Relaxed point defects in AgZnGaS3 (Cm)

Each is one defect in a periodic cell, named by the atoms that it adds and removes. Nearby atoms may have rearranged, and its site needn't be the most stable one. Unless it was free, the lattice is the bulk crystal's, which may come from another functional.

One S vacancy (Ag8Ga8S23Zn8, charge +2), relaxed in r2SCAN:
47
Lattice="2.4602 7.5961 -5.1022 2.4602 -7.5961 -5.1022 -10.4739 0 -5.0726" pbc="T T T"
S -4.398 -0.006 -12.992
Ga -5.114 -1.945 -11.855
Ga -5.114 1.933 -11.856
Ag -8 -3.824 -10.164
Ag 4.868 -0.003 -10.181
Ag -7.998 3.817 -10.163
Ag -8.033 -0.006 -10.126
Ag -1.702 -2.34 -9.91
Ag -1.702 2.33 -9.911
S -4.107 -1.898 -9.809
S -4.105 1.887 -9.812
S 2.343 -0.002 -9.747
Zn -4.547 -3.816 -8.573
Zn -4.544 3.805 -8.579
Zn 1.964 -1.975 -8.51
Zn -4.511 -0.004 -8.511
Zn 1.966 1.969 -8.507
S -6.813 -3.821 -7.948
S -0.332 -1.915 -7.919
S -6.804 -0.003 -7.948
S -0.331 1.911 -7.917
S -6.81 3.811 -7.948
Ga -1.039 -3.821 -6.755
Ga -7.54 -1.913 -6.825
Ga -1.093 -0.003 -6.77
Ga -7.539 1.904 -6.824
Ga -1.039 3.82 -6.758
S -3.268 -3.971 -6.656
S -3.268 3.968 -6.66
S 3.152 -1.899 -6.58
S -3.307 0 -6.568
S 3.152 1.891 -6.577
Ag -3.984 -2.014 -5.182
Ag -3.988 2.016 -5.182
S -6.501 -1.914 -4.772
S -0.041 -0.002 -4.76
S -6.502 1.903 -4.767
S -0.015 3.822 -4.75
S -0.014 -3.827 -4.747
Zn -7.4 -0.007 -3.974
Zn -0.407 -1.915 -3.514
Zn -0.403 1.912 -3.516
S -2.756 -1.896 -2.914
S -2.753 1.897 -2.913
Ga -2.767 0 -1.716
S 0.713 -1.886 -1.52
S 0.715 1.879 -1.52

One S vacancy (Ag8Ga8S23Zn8, charge -2), relaxed in r2SCAN:
47
Lattice="2.4602 7.5961 -5.1022 2.4602 -7.5961 -5.1022 -10.4739 0 -5.0726" pbc="T T T"
Zn -2.208 -0.01 -13.288
S -4.62 -0.008 -13.061
Ga -5.097 -1.891 -11.792
Ga -5.102 1.879 -11.794
S -7.324 -1.998 -11.556
S -7.328 1.991 -11.557
Ga 1.051 0.018 -11.463
Ag -1.29 -1.327 -11.253
Ag -1.286 1.314 -11.244
Ag -8.028 -0.003 -10.14
Ag -8.072 -3.928 -10.046
Ag -8.069 3.923 -10.044
S -4.109 -5.783 -9.777
S -3.947 -1.9 -9.821
S -3.946 1.888 -9.826
S -4.11 5.769 -9.779
S 2.595 0.002 -9.629
Zn -4.441 -3.809 -8.581
Zn -4.433 -0.003 -8.55
Zn -4.439 3.796 -8.582
Zn 1.96 -1.867 -8.461
Zn 1.954 1.868 -8.462
S -0.393 -1.885 -8.013
S -0.396 1.881 -8.01
S -0.332 -5.712 -7.892
S -6.765 -3.842 -7.896
S -6.751 -0.004 -7.932
S -6.762 3.831 -7.895
S -0.341 5.718 -7.888
Ga -1.033 -3.802 -6.834
Ga -7.49 -1.916 -6.753
Ga -1.07 -0.003 -6.808
Ga -7.486 1.905 -6.752
Ga -1.031 3.801 -6.832
S -3.287 -3.872 -6.566
S -3.284 3.862 -6.566
S -3.299 -0.003 -6.545
Ag -4.037 -1.941 -4.996
Ag -4.041 1.937 -4.999
S -0.093 -3.834 -4.728
S -0.073 -0.002 -4.744
S -0.089 3.832 -4.727
Zn -0.567 -1.923 -3.484
Zn -0.556 1.922 -3.484
S 0.748 -1.94 -1.582
S 0.753 1.929 -1.577
Ag 0.059 -0.008 -0.155

One S vacancy (Ag8Ga8S23Zn8, charge +1, atomic moments summing to 0.7 μB), relaxed in r2SCAN:
47
Lattice="2.4602 7.5961 -5.1022 2.4602 -7.5961 -5.1022 -10.4739 0 -5.0726" pbc="T T T"
S -4.426 -0.006 -12.987
Ga -5.127 -1.947 -11.837
Ga -5.127 1.934 -11.839
Ag -8.014 -3.88 -10.154
Ag 4.822 0.003 -10.176
Ag -8.011 3.881 -10.153
Ag -1.68 -2.36 -9.888
Ag -1.679 2.357 -9.887
S -4.095 -1.899 -9.805
S -4.092 1.888 -9.809
S 2.222 -0.002 -9.727
Zn -4.541 -3.821 -8.566
Zn -4.533 3.809 -8.569
Zn 1.972 -1.927 -8.507
Zn -4.505 -0.003 -8.506
Zn 1.972 1.923 -8.508
S -0.342 5.619 -8.051
S -0.338 -5.626 -8.05
S -6.805 -0.002 -7.974
S -6.811 -3.834 -7.947
S -0.33 -1.9 -7.891
S -0.33 1.893 -7.889
S -6.804 3.826 -7.948
Ga -1.031 -3.837 -6.781
Ga -7.537 -1.914 -6.842
Ga -1.09 -0.004 -6.75
Ga -7.534 1.907 -6.84
Ga -1.03 3.83 -6.779
S -3.273 -3.966 -6.66
S -3.272 3.958 -6.658
S -3.315 -0.003 -6.563
S 3.145 -1.93 -6.55
S 3.145 1.929 -6.549
Ag -4 -2.03 -5.174
Ag -4.001 2.022 -5.173
Ag 2.402 0 -5.087
S -6.524 -1.909 -4.777
S -6.524 1.895 -4.772
S -0.023 -3.849 -4.748
S -0.07 -0.003 -4.73
S -0.021 3.846 -4.747
Zn -7.441 -0.009 -3.988
Zn -0.502 -1.959 -3.522
Zn -0.499 1.956 -3.521
Ga -2.182 -0.004 -1.759
S 0.726 -1.878 -1.553
S 0.729 1.881 -1.553

One S vacancy (Ag8Ga8S23Zn8, charge -1, atomic moments summing to 0.7 μB), relaxed in r2SCAN:
47
Lattice="2.4602 7.5961 -5.1022 2.4602 -7.5961 -5.1022 -10.4739 0 -5.0726" pbc="T T T"
Zn -2.131 -0.006 -13.375
S -4.503 -0.004 -13.045
Ga -5.079 -1.909 -11.812
Ga -5.08 1.901 -11.811
S -7.306 -1.962 -11.61
Ga 1.054 0.001 -11.622
S -7.306 1.954 -11.61
Ag -1.272 -1.325 -11.176
Ag -1.263 1.316 -11.17
Ag -8.03 -0.004 -10.138
Ag -8.06 3.861 -10.06
S -3.893 -1.886 -9.857
S -3.893 1.881 -9.856
S -4.091 -5.756 -9.756
S -4.093 5.749 -9.76
S 2.445 -0.001 -9.723
Zn -4.431 -3.763 -8.575
Zn -4.419 -0.003 -8.567
Zn -4.43 3.758 -8.574
Zn 1.939 -1.895 -8.498
Zn 1.937 1.89 -8.495
S -0.402 -1.898 -8.016
S -0.404 1.891 -8.014
S -0.375 -5.729 -7.869
S -6.763 -3.796 -7.899
S -6.749 -0.004 -7.932
S -6.761 3.786 -7.894
S -0.377 5.727 -7.87
Ga -1.054 -3.788 -6.801
Ga -1.065 -0.004 -6.807
Ga -1.052 3.784 -6.801
Ga -7.513 -1.89 -6.74
Ga -7.51 1.878 -6.736
S -3.297 -0.003 -6.555
S -3.304 -3.872 -6.55
S -3.302 3.865 -6.55
Ag 2.406 -3.87 -4.992
Ag -4.026 -1.924 -5.009
Ag -4.026 1.919 -5.009
S -0.095 -3.795 -4.71
S -0.073 -0.001 -4.739
S -0.09 3.79 -4.712
Zn -0.56 -1.89 -3.442
Zn -0.559 1.889 -3.441
S 0.729 -1.919 -1.523
S 0.732 1.913 -1.524
Ag -0.035 -0.002 -0.067

One Ga vacancy (Ag8Ga7S24Zn8, charge -3), relaxed in r2SCAN:
47
Lattice="2.4602 7.5961 -5.1022 2.4602 -7.5961 -5.1022 -10.4739 0 -5.0726" pbc="T T T"
Zn -2.019 -0.002 -13.478
S -4.4 -0.001 -13.063
Ga -5.098 -1.883 -11.86
Ga -5.099 1.879 -11.86
S -0.665 -0.005 -11.771
Ag -1.52 -1.721 -10.231
Ag 4.731 0.005 -10.194
Ag -1.526 1.715 -10.245
S 2.294 -0.003 -9.943
S -4.057 -1.914 -9.827
S -4.056 1.908 -9.828
Zn 2.007 -1.778 -8.63
Zn 2.005 1.77 -8.627
Zn -4.437 -3.834 -8.531
Zn -4.454 -0.002 -8.544
Zn -4.438 3.828 -8.532
S -6.78 -0.002 -7.959
S -0.33 1.882 -7.954
S -0.319 -5.691 -7.933
S -6.783 -3.823 -7.93
S -0.329 -1.885 -7.949
S -6.782 3.821 -7.933
S -0.319 5.687 -7.933
Ga -1.007 -3.868 -6.857
Ga -1.011 3.862 -6.861
Ga -7.536 -1.906 -6.769
Ga -1.053 0 -6.799
Ga -7.535 1.903 -6.771
S -3.259 -3.787 -6.592
S 3.161 -1.941 -6.593
S -3.293 -0.002 -6.585
S 3.16 1.939 -6.592
S -3.262 3.783 -6.592
Ag 2.447 -3.886 -5.076
Ag 2.409 -0.001 -5.097
Ag 2.446 3.888 -5.082
Ag -3.98 -1.928 -4.986
Ag -3.981 1.929 -4.985
S -0.039 -3.832 -4.753
S -0.039 3.827 -4.758
S -6.532 -1.873 -4.734
S -0.081 -0.001 -4.733
S -6.531 1.872 -4.737
Zn -0.613 -1.969 -3.494
Zn -0.612 1.967 -3.494
S 0.727 -1.858 -1.564
S 0.728 1.862 -1.564

One Ga vacancy (Ag8Ga7S24Zn8, charge -2, atomic moments summing to 0.7 μB), relaxed in r2SCAN:
47
Lattice="2.4602 7.5961 -5.1022 2.4602 -7.5961 -5.1022 -10.4739 0 -5.0726" pbc="T T T"
S -4.386 -0.007 -13.044
S -0.636 0.017 -11.852
Ga -5.094 -1.895 -11.844
Ga -5.096 1.879 -11.845
Ag -1.484 -1.648 -10.297
Ag -1.481 1.665 -10.277
Ag 4.722 0.002 -10.18
Ag -8.028 3.888 -10.139
S 2.277 0.002 -9.912
S -4.027 -1.916 -9.809
S -4.03 1.896 -9.809
Zn 2.014 -1.778 -8.604
Zn 2.012 1.784 -8.605
Zn -4.464 -3.841 -8.537
Zn -4.475 -0.01 -8.525
Zn -4.46 3.822 -8.535
S -0.326 -5.685 -7.954
S -6.787 -0.007 -7.953
S -0.335 5.692 -7.951
S -6.785 -3.825 -7.918
S -0.357 -1.887 -7.949
S -0.356 1.895 -7.943
S -6.782 3.813 -7.921
Ga -0.991 -3.88 -6.846
Ga -7.559 -1.906 -6.776
Ga -1.058 0.001 -6.783
Ga -7.557 1.893 -6.778
Ga -0.996 3.886 -6.839
S -3.276 -3.902 -6.576
S 3.166 -1.942 -6.574
S -3.303 -0.005 -6.567
S 3.165 1.941 -6.575
S -3.278 3.898 -6.571
Ag 2.443 -3.886 -5.065
Ag 2.411 0.001 -5.095
Ag -3.95 -1.974 -5.034
Ag -3.951 1.965 -5.032
S -0.046 -3.825 -4.746
S -6.518 -1.893 -4.746
S -0.076 0 -4.734
S -6.516 1.879 -4.75
S -0.042 3.83 -4.745
Zn -0.61 -1.954 -3.49
Zn -0.604 1.958 -3.49
Zn -6.965 -0.007 -3.383
S 0.709 -1.858 -1.548
S 0.711 1.859 -1.548

One interstitial S atom (Ag8Ga8S25Zn8, charge -2), loosely relaxed in r2SCAN:
49
Lattice="2.4602 7.5961 -5.1022 2.4602 -7.5961 -5.1022 -10.4739 0 -5.0726" pbc="T T T"
Ag -5.623 0.241 -15.009
S -4.581 -0.429 -12.778
Ga -4.933 1.968 -12.057
Ga 1.379 0.007 -11.874
Ga -5.277 -2.19 -11.737
S -7.219 1.898 -11.723
S -0.83 0.021 -11.649
Ag -7.962 -0.021 -10.265
Ag -1.683 -1.922 -10.207
Ag -1.615 1.926 -10.138
Ag -8.056 -3.993 -9.901
S -4.103 1.894 -9.862
S 2.337 -0.016 -9.8
S -4.144 -2.08 -9.747
S -4.166 5.861 -9.738
S -5.909 -5.667 -8.692
Zn -4.272 -4.11 -8.657
Zn -4.558 -0.062 -8.634
Zn -4.548 3.838 -8.636
Zn -4.605 -7.484 -8.45
Zn 1.976 -1.949 -8.544
Zn 1.977 1.897 -8.515
S -0.349 -1.956 -8.007
S -6.846 0.041 -8.004
S -0.325 1.902 -7.959
S -6.838 3.744 -8.009
S -0.194 -5.701 -7.867
S -7.041 -3.335 -7.669
Ga -1.059 -3.815 -6.75
Ga -1.036 -0.042 -6.845
Ga -1.039 3.839 -6.843
S -3.241 -0.083 -6.71
Ga -7.328 1.894 -6.749
S -3.244 3.88 -6.705
S -3.27 -3.817 -6.595
Ga -7.788 -1.612 -6.621
S -9.613 1.907 -6.626
S 2.963 -2.134 -6.507
Ag 2.501 3.811 -5.195
Ag -4.168 -1.883 -5.131
S -5.828 1.844 -5.081
Ag -3.361 1.904 -5.15
S -0.017 -0.009 -4.805
S -0.024 3.81 -4.802
S -0.105 -3.785 -4.683
Zn -0.313 1.899 -3.489
Zn -0.489 -1.845 -3.443
S -2.823 -1.849 -2.924
S 0.457 -1.652 -1.387

One interstitial S atom (Ag8Ga8S25Zn8, charge -1, atomic moments summing to 0.7 μB), relaxed in r2SCAN:
49
Lattice="2.4602 7.5961 -5.1022 2.4602 -7.5961 -5.1022 -10.4739 0 -5.0726" pbc="T T T"
Ag -5.578 0.174 -15.132
Zn -2.222 -0.221 -13.284
S -4.556 -0.369 -12.883
Ga -4.848 1.917 -12.109
Ga -5.248 -2.157 -11.766
Ga 1.397 -0.039 -11.827
S -7.14 1.89 -11.76
S -0.8 -0.104 -11.507
Ag -1.639 -2.097 -10.125
Ag -1.569 1.876 -10.126
Ag -8.034 -3.963 -10.009
S -4.059 1.941 -9.912
S -4.123 -1.964 -9.778
S 2.399 -0.023 -9.786
S -5.413 -5.754 -8.733
Zn -4.543 0.04 -8.684
Zn 1.982 -1.95 -8.55
Zn -4.536 3.84 -8.647
Zn 1.996 1.881 -8.509
Zn -4.613 -3.647 -8.281
S -6.873 3.832 -8.154
S -0.331 -1.959 -7.959
S -6.838 0.051 -8.036
S -0.284 -5.721 -7.86
S -0.303 1.882 -7.938
S -0.331 5.707 -7.949
S -6.963 -3.41 -7.791
Ga -7.429 1.966 -6.933
Ga -1.054 -0.035 -6.83
Ga -1.088 3.789 -6.822
Ga -1.066 -3.801 -6.73
Ga -7.7 -1.643 -6.666
S -3.272 -0.068 -6.739
S -3.299 3.747 -6.683
S -9.663 1.915 -6.625
S 3.008 -2.057 -6.524
S -3.265 -3.762 -6.445
Ag 2.407 3.761 -5.298
Ag 2.46 0.041 -5.202
S -6.055 2.249 -5.214
Ag -3.657 1.722 -5.052
Ag -4.068 -1.781 -5.023
S -0.052 -0.007 -4.781
S -0.071 3.782 -4.78
S -0.062 -3.817 -4.692
S -6.55 -1.753 -4.678
Zn -0.473 -1.884 -3.474
Zn -0.433 1.888 -3.461
S 0.556 -1.725 -1.452

One interstitial Ag atom (Ag9Ga8S24Zn8, charge +1), relaxed in r2SCAN:
49
Lattice="2.4602 7.5961 -5.1022 2.4602 -7.5961 -5.1022 -10.4739 0 -5.0726" pbc="T T T"
Ag -5.573 0.153 -15.136
S -4.228 -0.058 -13.059
Ga -4.96 1.834 -11.932
Ga -5.014 -1.875 -11.813
S -7.205 1.514 -11.812
S -7.249 -1.927 -11.701
S -0.808 -0.055 -11.689
Ag -7.998 -3.799 -10.152
Ag -1.523 -1.97 -10.161
Ag -1.502 1.88 -10.209
Ag -8.035 -0.16 -10.031
S 2.431 -0.046 -9.908
S -3.999 1.894 -9.884
S -4.012 -5.711 -9.784
S -4.011 -1.888 -9.785
Zn 1.977 1.846 -8.677
Zn -4.394 3.798 -8.651
Zn -4.399 0.038 -8.56
Zn -4.459 -3.799 -8.542
Zn 1.951 -1.853 -8.546
S -6.769 -3.798 -7.955
S -6.69 0.058 -7.955
S -0.287 1.901 -7.999
S -0.284 5.689 -7.995
S -0.332 -5.716 -7.946
S -0.328 -1.883 -7.947
S -6.642 3.798 -7.797
Ga -1.068 3.794 -6.896
Ga -1.052 -3.799 -6.806
Ga -7.421 -1.835 -6.828
Ga -1.065 0.029 -6.827
Ga -1.066 7.563 -6.828
S -9.666 -1.517 -6.712
Ga -7.474 1.875 -6.71
S -3.274 3.797 -6.673
S -3.263 -3.798 -6.597
S -3.267 0.054 -6.589
S -9.709 1.924 -6.598
Ag 3.021 3.796 -6.638
Ag -3.953 -1.879 -5.102
Ag -3.988 1.967 -5.061
S -0.02 -3.803 -4.766
S -6.454 -1.896 -4.784
S -0.03 0.042 -4.803
S -0.302 3.796 -4.739
Ag 1.979 3.78 -4.183
Zn -0.485 -1.854 -3.578
Zn -6.858 -0.041 -3.457
Zn -0.513 1.85 -3.441

One interstitial Zn atom (Ag8Ga8S24Zn9, charge +2), relaxed in r2SCAN:
49
Lattice="2.4602 7.5961 -5.1022 2.4602 -7.5961 -5.1022 -10.4739 0 -5.0726" pbc="T T T"
Ag -5.584 0.164 -15.133
S -4.276 -0.052 -13.028
Ga 1.379 0.004 -11.888
Ga -5.059 -1.926 -11.839
Ga -4.933 1.766 -11.791
S -7.288 -1.874 -11.668
S -7.243 1.837 -11.737
S -0.822 0.004 -11.645
Ag -1.541 -1.9 -10.128
Ag -1.535 1.9 -10.141
Ag -8.023 3.796 -10.078
Ag -8.045 -0.157 -10.035
S 2.426 -0.058 -9.86
S -4.04 -5.707 -9.812
S -4.038 -1.898 -9.814
S -4.015 1.891 -9.758
S -4.014 5.698 -9.76
Zn -4.365 -3.801 -8.58
Zn 1.825 1.76 -8.637
Zn 1.976 -1.931 -8.547
Zn -4.424 -0.024 -8.508
Zn -4.471 3.795 -8.49
S -0.31 -5.703 -7.934
S -6.792 -3.8 -7.866
S -0.311 -1.896 -7.931
S -6.738 0.05 -7.927
S -0.36 1.898 -7.925
S -6.777 3.798 -7.913
S -0.364 5.692 -7.924
Ga -1.083 -3.801 -6.875
Ga -1.082 -0.007 -6.784
Ga -7.393 -1.769 -6.69
Ga -7.517 1.923 -6.738
Ga -1.081 3.793 -6.741
S -3.285 -3.801 -6.571
S -9.704 -1.835 -6.633
S -9.746 1.873 -6.566
S -3.284 -0.008 -6.546
S -3.289 3.795 -6.545
Ag 2.442 -3.799 -5.103
Ag -3.993 -1.904 -5.042
Ag -4.004 1.894 -5.028
S -0.035 0.053 -4.756
S -0.129 -3.8 -4.702
S -0.02 3.797 -4.729
Zn -0.64 -1.763 -3.532
Zn -6.882 0.014 -3.403
Zn -0.484 1.928 -3.445
Zn 1.201 -3.795 -2.647

One interstitial Zn atom (Ag8Ga8S24Zn9, charge +1, atomic moments summing to 0.7 μB), loosely relaxed in r2SCAN:
49
Lattice="2.4602 7.5961 -5.1022 2.4602 -7.5961 -5.1022 -10.4739 0 -5.0726" pbc="T T T"
S -4.272 -0.03 -13.006
Ga -5.068 -1.923 -11.857
Ga 1.406 0.001 -11.901
S -0.802 0.026 -11.658
Ga -4.944 1.775 -11.748
S -7.233 1.789 -11.643
Ag -1.578 -1.872 -10.177
Ag -1.486 1.941 -10.147
Ag -8.03 3.799 -10.098
Ag -8.023 -7.405 -10.024
Ag -8.039 -0.15 -10.041
S 2.442 -0.025 -9.856
S -4.062 -1.904 -9.827
S -3.982 1.889 -9.732
S -3.989 5.699 -9.734
Zn -4.448 -3.805 -8.592
Zn 1.952 -1.899 -8.559
Zn 1.877 1.804 -8.605
Zn -4.426 -0.034 -8.509
Zn -4.455 3.794 -8.476
S -0.326 -1.821 -8.018
S -6.737 0.021 -7.914
S -0.333 1.915 -7.914
S -6.769 3.797 -7.926
S -0.338 5.671 -7.908
S -6.818 -3.805 -7.821
Ga -1.094 -3.804 -6.905
Ga -1.064 -0.008 -6.804
Ga -7.524 1.915 -6.764
Ga -1.065 3.79 -6.734
S -3.349 -3.785 -6.627
S 3.183 -1.897 -6.613
Ga -7.408 -1.779 -6.649
S -3.271 -0.025 -6.562
S -9.699 -1.78 -6.532
S -3.279 3.793 -6.533
Ag 2.446 -3.804 -5.078
Ag -4.045 1.865 -5.068
Ag -3.955 -1.918 -5.029
S -0.031 0.007 -4.757
S -0.102 -3.801 -4.711
S -6.526 1.892 -4.728
S -0.03 3.794 -4.711
Zn -0.589 -1.815 -3.493
Zn -0.507 1.885 -3.468
Zn -6.88 0.023 -3.402
S -2.78 1.809 -2.92
Zn 1.123 -3.791 -2.617
S 0.726 1.899 -1.524

One interstitial Ga atom (Ag8Ga9S24Zn8, charge +3), loosely relaxed in r2SCAN:
49
Lattice="2.4602 7.5961 -5.1022 2.4602 -7.5961 -5.1022 -10.4739 0 -5.0726" pbc="T T T"
Ag -5.58 0.155 -15.137
S -4.281 -0.064 -13.033
Ga 1.358 0.01 -11.883
Ga -5.051 -1.932 -11.833
Ga -4.893 1.727 -11.76
S -7.231 1.898 -11.793
S -7.284 -1.84 -11.672
S -0.835 0.005 -11.628
Ag -1.549 -1.901 -10.119
Ag -1.536 1.893 -10.141
Ag -8.046 -0.161 -10.036
Ag -8.026 3.789 -10.042
S 2.434 -0.067 -9.869
S -4.044 -1.872 -9.804
S -4.005 1.896 -9.737
S -4.005 5.696 -9.736
Zn 1.733 1.713 -8.67
Zn -4.206 -3.798 -8.619
Zn 1.975 -1.934 -8.552
Zn -4.425 -0.01 -8.481
Zn -4.466 3.796 -8.468
S -0.302 -5.707 -7.932
S -6.839 -3.798 -7.854
S -0.304 -1.895 -7.931
S -6.744 0.062 -7.933
S -0.402 1.896 -7.912
S -6.773 3.798 -7.901
S -0.402 5.695 -7.914
Ga -1.081 -3.802 -6.928
Ga -1.102 -0.016 -6.779
S -9.692 -1.9 -6.689
Ga -7.353 -1.729 -6.658
Ga -7.511 1.93 -6.731
Ga -1.095 3.795 -6.724
S -3.269 -3.801 -6.556
S -9.743 1.839 -6.568
S -3.294 -0.008 -6.525
S -3.298 3.796 -6.524
Ag 2.463 -3.799 -5.172
Ag -3.996 -1.899 -5.041
Ag -4.009 1.898 -5.016
S -0.029 0.062 -4.763
S -6.503 1.871 -4.702
S -0.017 3.797 -4.724
S -0.137 -3.802 -4.649
Zn -0.728 -1.718 -3.564
Zn -6.882 0.009 -3.381
Zn -0.483 1.932 -3.45
Ga 1.259 -3.798 -2.738

One interstitial Ga atom (Ag8Ga9S24Zn8, charge +1), loosely relaxed in r2SCAN:
49
Lattice="2.4602 7.5961 -5.1022 2.4602 -7.5961 -5.1022 -10.4739 0 -5.0726" pbc="T T T"
S -4.281 -0.063 -12.963
Ga 1.365 0.002 -11.916
Ga -5.109 1.904 -11.874
Ga -5.018 -1.957 -11.812
S -0.839 0.029 -11.679
Ag -1.538 -1.898 -10.187
Ag -8.018 -0.037 -10.12
Ag -1.588 1.91 -10.143
Ag -8.022 3.83 -10.116
Ag -8.147 6.868 -9.862
S -4.083 -5.697 -9.835
S -4.026 -1.911 -9.791
S 2.335 -0.03 -9.84
S -4.071 1.902 -9.844
S -4.033 5.714 -9.787
Zn 1.91 -1.954 -8.574
Zn -4.467 0.009 -8.558
Zn -4.467 3.793 -8.554
Zn -4.453 -3.802 -8.542
Zn 1.923 1.895 -8.507
S -0.319 -5.695 -7.95
S -0.352 -1.911 -7.956
S -0.356 1.899 -7.96
S -0.356 5.709 -7.957
S -6.736 -3.726 -7.86
S -6.758 0.005 -7.939
S -6.759 3.8 -7.937
Ga -1.097 -3.801 -6.817
Ga -1.094 -0.005 -6.809
Ga -7.481 1.903 -6.803
Ga -1.092 3.802 -6.806
S 3.22 -1.873 -6.684
Ga -7.476 -1.835 -6.711
S -3.3 -3.813 -6.581
S -3.302 0.019 -6.597
S 3.143 1.897 -6.565
S -3.301 3.785 -6.594
Ag -4.007 -1.888 -5.085
Ag -4.037 1.901 -5.041
Ag 2.288 -3.032 -4.764
S -0.052 -0.011 -4.787
S -0.05 3.808 -4.783
S -0.142 -3.771 -4.733
Ga 2.195 -5.677 -4.621
Zn -0.526 1.9 -3.576
Zn -0.555 -1.839 -3.472
Zn -6.914 0.009 -3.435
S 0.77 1.873 -1.693
S 0.761 -1.948 -1.587

One interstitial Ga atom (Ag8Ga9S24Zn8, charge +2, atomic moments summing to 0.8 μB), loosely relaxed in r2SCAN:
49
Lattice="2.4602 7.5961 -5.1022 2.4602 -7.5961 -5.1022 -10.4739 0 -5.0726" pbc="T T T"
S -4.297 -0.012 -12.98
Ga -5.02 -1.949 -11.822
Ga -5.08 1.905 -11.789
S -0.837 0.009 -11.68
Ag -1.551 -1.896 -10.174
Ag -8.001 -0.061 -10.16
Ag -1.555 1.895 -10.167
Ag -8.011 3.854 -10.157
Ag -8.147 -3.106 -9.871
Ag -8.132 6.955 -9.893
S -4.063 -5.696 -9.817
S -4.04 -1.9 -9.797
S 2.349 0.008 -9.838
S -4.033 1.904 -9.799
S -4.043 5.706 -9.798
Zn 1.909 -1.949 -8.58
Zn -4.434 -3.795 -8.541
Zn -4.47 0.005 -8.537
Zn 1.861 1.894 -8.474
Zn -4.466 3.801 -8.535
S -0.333 -5.701 -7.96
S -0.345 -1.908 -7.956
S -0.346 5.702 -7.957
S -6.749 -3.775 -7.875
S -6.779 0.016 -7.943
S -0.39 1.897 -7.948
S -6.777 3.796 -7.946
Ga -1.093 -3.804 -6.832
Ga -1.098 -0.015 -6.795
Ga -7.463 1.909 -6.765
Ga -1.095 3.808 -6.795
S 3.215 -1.871 -6.688
Ga -7.483 -1.839 -6.721
S -3.294 -3.805 -6.57
S -3.306 0 -6.579
S 3.162 1.9 -6.578
S -3.303 3.801 -6.575
Ag -4.017 -1.895 -5.075
Ag -4.024 1.9 -5.066
S -0.036 -0.013 -4.776
S -0.039 3.806 -4.772
Ga 2.14 -5.669 -4.697
S -0.111 -3.81 -4.738
Zn -0.562 1.896 -3.581
Zn -0.551 -1.849 -3.476
Zn -6.906 0.004 -3.439
Ga -3.554 -0.003 -1.726
S 0.742 1.877 -1.653
S 0.752 -1.938 -1.582

S in place of one Ag atom (Ag7Ga8S25Zn8, charge +1), loosely relaxed in r2SCAN:
48
Lattice="2.4602 7.5961 -5.1022 2.4602 -7.5961 -5.1022 -10.4739 0 -5.0726" pbc="T T T"
S -4.76 0.008 -13.076
Ga -5.209 -2.071 -11.862
Ga -5.215 2.01 -11.826
S -0.722 -0.001 -11.717
Ag -1.575 -1.908 -10.206
Ag -1.577 1.914 -10.217
Ag -8.028 -3.999 -10.133
S -4.067 -1.905 -9.905
S -4.066 1.891 -9.873
S 4.54 0.281 -9.685
S 2.327 -0.002 -9.611
Zn -4.482 -3.799 -8.575
Zn -4.464 -0.014 -8.597
Zn -4.47 3.792 -8.559
Zn 1.915 -2.07 -8.467
Zn 1.881 2.046 -8.444
S -6.787 -3.832 -7.963
S -0.374 -1.919 -7.988
S -6.731 -0.029 -8.012
S -0.403 1.912 -7.982
S -6.791 3.784 -7.992
S -0.244 -5.711 -7.94
S -0.249 5.692 -7.936
Ga -7.517 -1.903 -6.864
Ga -7.481 1.842 -6.873
Ga -1.077 -3.819 -6.803
Ga -1.091 -0.01 -6.81
Ga -1.088 3.812 -6.794
S -9.691 -1.783 -6.658
S -9.673 1.852 -6.67
S -3.292 -3.805 -6.628
S -3.306 -0.024 -6.626
S -3.302 3.792 -6.6
S 3.074 -1.991 -6.521
S 3.059 2.015 -6.503
Ag 2.449 0.011 -5.102
Ag 2.455 4.077 -5.102
Ag -3.958 -1.908 -5.038
Ag -3.952 1.862 -5.043
S -0.048 -3.828 -4.772
S -6.482 -1.958 -4.799
S -0.046 -0.018 -4.807
S -6.477 1.936 -4.805
S -0.03 3.796 -4.774
Zn -6.333 -0.01 -3.674
Zn -0.377 -1.915 -3.51
Zn -0.39 1.873 -3.526
Ga -3.404 -0.01 -1.709

S in place of one Zn atom (Ag8Ga8S25Zn7, charge +2), loosely relaxed in r2SCAN:
48
Lattice="2.4602 7.5961 -5.1022 2.4602 -7.5961 -5.1022 -10.4739 0 -5.0726" pbc="T T T"
S -4.564 0.012 -12.987
S -0.864 -0.068 -11.895
Ga -5.161 -1.909 -11.833
Ga -5.162 1.926 -11.823
Ag -1.616 -1.951 -10.164
Ag 4.856 0.019 -10.154
Ag -1.602 1.893 -10.19
Ag -8.037 -3.841 -10.119
Ag -8.022 0.004 -10.143
S 2.329 -0.007 -9.852
S -4.089 -1.877 -9.816
S -4.08 1.898 -9.812
Zn 1.952 -1.936 -8.559
Zn 1.951 1.924 -8.563
Zn -4.531 -3.76 -8.523
Zn -4.509 0.009 -8.52
Zn -4.533 3.762 -8.507
S -0.304 -5.687 -7.992
S -0.357 -1.901 -7.981
S -0.358 1.883 -7.992
S -0.283 5.67 -7.991
S -6.811 -3.796 -7.903
S -6.798 0.017 -7.932
S -6.817 3.825 -7.934
Ga -1.043 -3.801 -6.787
Ga -7.544 -1.871 -6.802
Ga -1.059 -0.005 -6.786
Ga -7.551 1.912 -6.8
Ga -1.036 3.783 -6.798
S -3.272 -3.898 -6.613
S -9.749 -1.862 -6.557
S 3.102 -1.929 -6.578
S -3.287 0.007 -6.584
S 3.1 1.936 -6.581
S -3.265 3.876 -6.611
Ag -3.899 -1.962 -5.142
Ag -3.944 1.956 -5.133
Ag 2.427 3.864 -5.074
S -6.361 -2.004 -4.774
S -0.042 0.001 -4.755
S -6.395 2.048 -4.807
S -0.055 3.786 -4.752
S -0.049 -3.799 -4.748
Zn -0.41 -1.891 -3.477
Zn -0.429 1.889 -3.471
S -6.792 -0.066 -3.415
Ga -3.32 -0.011 -1.775
S 0.713 1.892 -1.49
